Relaxed point defects in KNbSe2 (Cm)

Each is one defect in a periodic cell, named by the atoms that it adds and removes. Nearby atoms may have rearranged, and its site needn't be the most stable one. Unless it was free, the lattice is the bulk crystal's, which may come from another functional.

One K vacancy (K29Nb30Se60, charge -1), relaxed in r2SCAN+rVV10:
119
Lattice="4.3289 11.2512 7.7544 4.3289 -11.2512 7.7544 11.8948 -5.6256 -7.7553" pbc="T T T"
K 11.077 -3.53 -3.953
K 10.927 -7.573 -3.923
K 13.958 -5.421 -3.863
Se 8.746 -3.701 -1.56
Se 5.474 -1.94 -1.577
Se 8.587 0 -1.551
Se 15.043 -11.236 -1.543
Se 11.958 -9.321 -1.543
Se 8.719 -7.552 -1.548
Se 15.197 -7.521 -1.546
Se 11.808 -5.607 -1.527
Se 15.148 -3.628 -1.511
Se 11.998 -1.908 -1.489
Se 15.016 -0.022 -1.48
Se 11.953 1.94 -1.505
Nb 12.569 -11.248 0.029
Nb 9.948 -9.74 0.008
Nb 13.2 -7.133 0.017
Nb 9.328 -5.623 0.025
Nb 15.799 -5.595 0.023
Nb 6.719 -4.109 -0.014
Nb 13.184 -4.102 0.048
Nb 3.456 -1.522 -0.022
Nb 9.959 -1.508 0.022
Nb 6.076 -0.01 -0.001
Nb 9.935 1.514 0.037
Nb 13.195 4.129 0.039
Nb 12.566 0.014 0.074
Se 14.081 -13.12 1.403
Se 14.086 -9.395 1.434
Se 10.83 -7.505 1.42
Se 10.811 -3.752 1.442
Se 4.343 -3.747 1.399
Se 7.568 -1.878 1.406
Se 1.104 -1.843 1.41
Se 1.122 1.884 1.354
Se 7.539 1.874 1.421
Se 10.813 3.768 1.446
Se 14.066 -1.862 1.477
Se 14.077 1.9 1.457
Se 7.558 -5.62 1.848
Se 4.309 0.001 1.816
Se 10.806 -11.252 1.857
Se 14.059 -5.634 1.875
Se 10.783 0.005 1.889
Se 14.086 5.673 1.869
K 12.008 -13.246 3.817
K 12.005 -9.272 3.827
K 8.734 -7.626 3.808
K 15.229 -7.633 3.844
K 2.249 -3.579 3.824
K 8.71 -3.623 3.828
K 15.224 -3.642 3.845
K 5.471 -1.964 3.818
K 11.965 -1.987 3.842
K 11.972 1.996 3.837
K 5.301 2.064 3.828
K 8.689 3.63 3.832
K 8.702 7.598 3.819
K 8.531 -11.261 3.877
K 15.133 -11.29 3.915
K 18.251 -5.661 3.903
K 5.271 -5.609 3.88
K 11.784 -5.63 3.895
K 8.476 0.024 3.89
K 15.024 0.017 3.907
K 5.095 5.507 3.863
K 11.802 5.645 3.891
Se 6.548 -7.556 6.138
Se 6.393 -11.272 6.167
Se 9.804 -9.339 6.168
Se 13.033 -7.552 6.226
Se 19.511 -7.561 6.214
Se 9.642 -5.621 6.177
Se 16.117 -5.628 6.237
Se 6.531 -3.693 6.205
Se 13.029 -3.703 6.22
Se 19.514 -3.711 6.174
Se 9.774 -1.917 6.2
Se 16.281 -1.92 6.209
Se 6.374 0.026 6.206
Se 12.88 0.002 6.214
Se 9.786 1.93 6.207
Se 6.526 3.694 6.222
Se 9.646 5.624 6.202
Se 6.52 7.522 6.184
Nb 7.779 -9.74 7.713
Nb 4.553 -7.166 7.725
Nb 7.169 -5.655 7.741
Nb 10.99 -7.146 7.753
Nb 13.62 -5.627 7.807
Nb 20.154 -5.613 7.765
Nb 4.565 -4.16 7.802
Nb 11.004 -4.118 7.761
Nb 17.525 -4.104 7.762
Nb 7.757 -1.509 7.754
Nb 14.27 -1.512 7.765
Nb 10.39 0 7.779
Nb 7.773 1.514 7.765
Nb 4.53 4.113 7.801
Nb 11.031 4.114 7.756
Nb 7.148 5.629 7.785
Nb 4.535 7.139 7.774
Se 8.628 -7.528 9.114
Se 8.642 -3.759 9.15
Se 15.143 -3.748 9.177
Se 5.424 -1.893 9.182
Se 11.898 -1.872 9.166
Se 5.425 1.864 9.198
Se 11.906 1.87 9.164
Se 8.666 3.757 9.168
Se 5.471 -5.754 9.611
Se 11.823 -5.635 9.622
Se 8.629 -0.01 9.607
Se 5.409 5.646 9.632
K 6.555 -3.751 11.599
K 9.788 -2.036 11.566
K 9.804 1.978 11.558
K 6.572 3.647 11.58
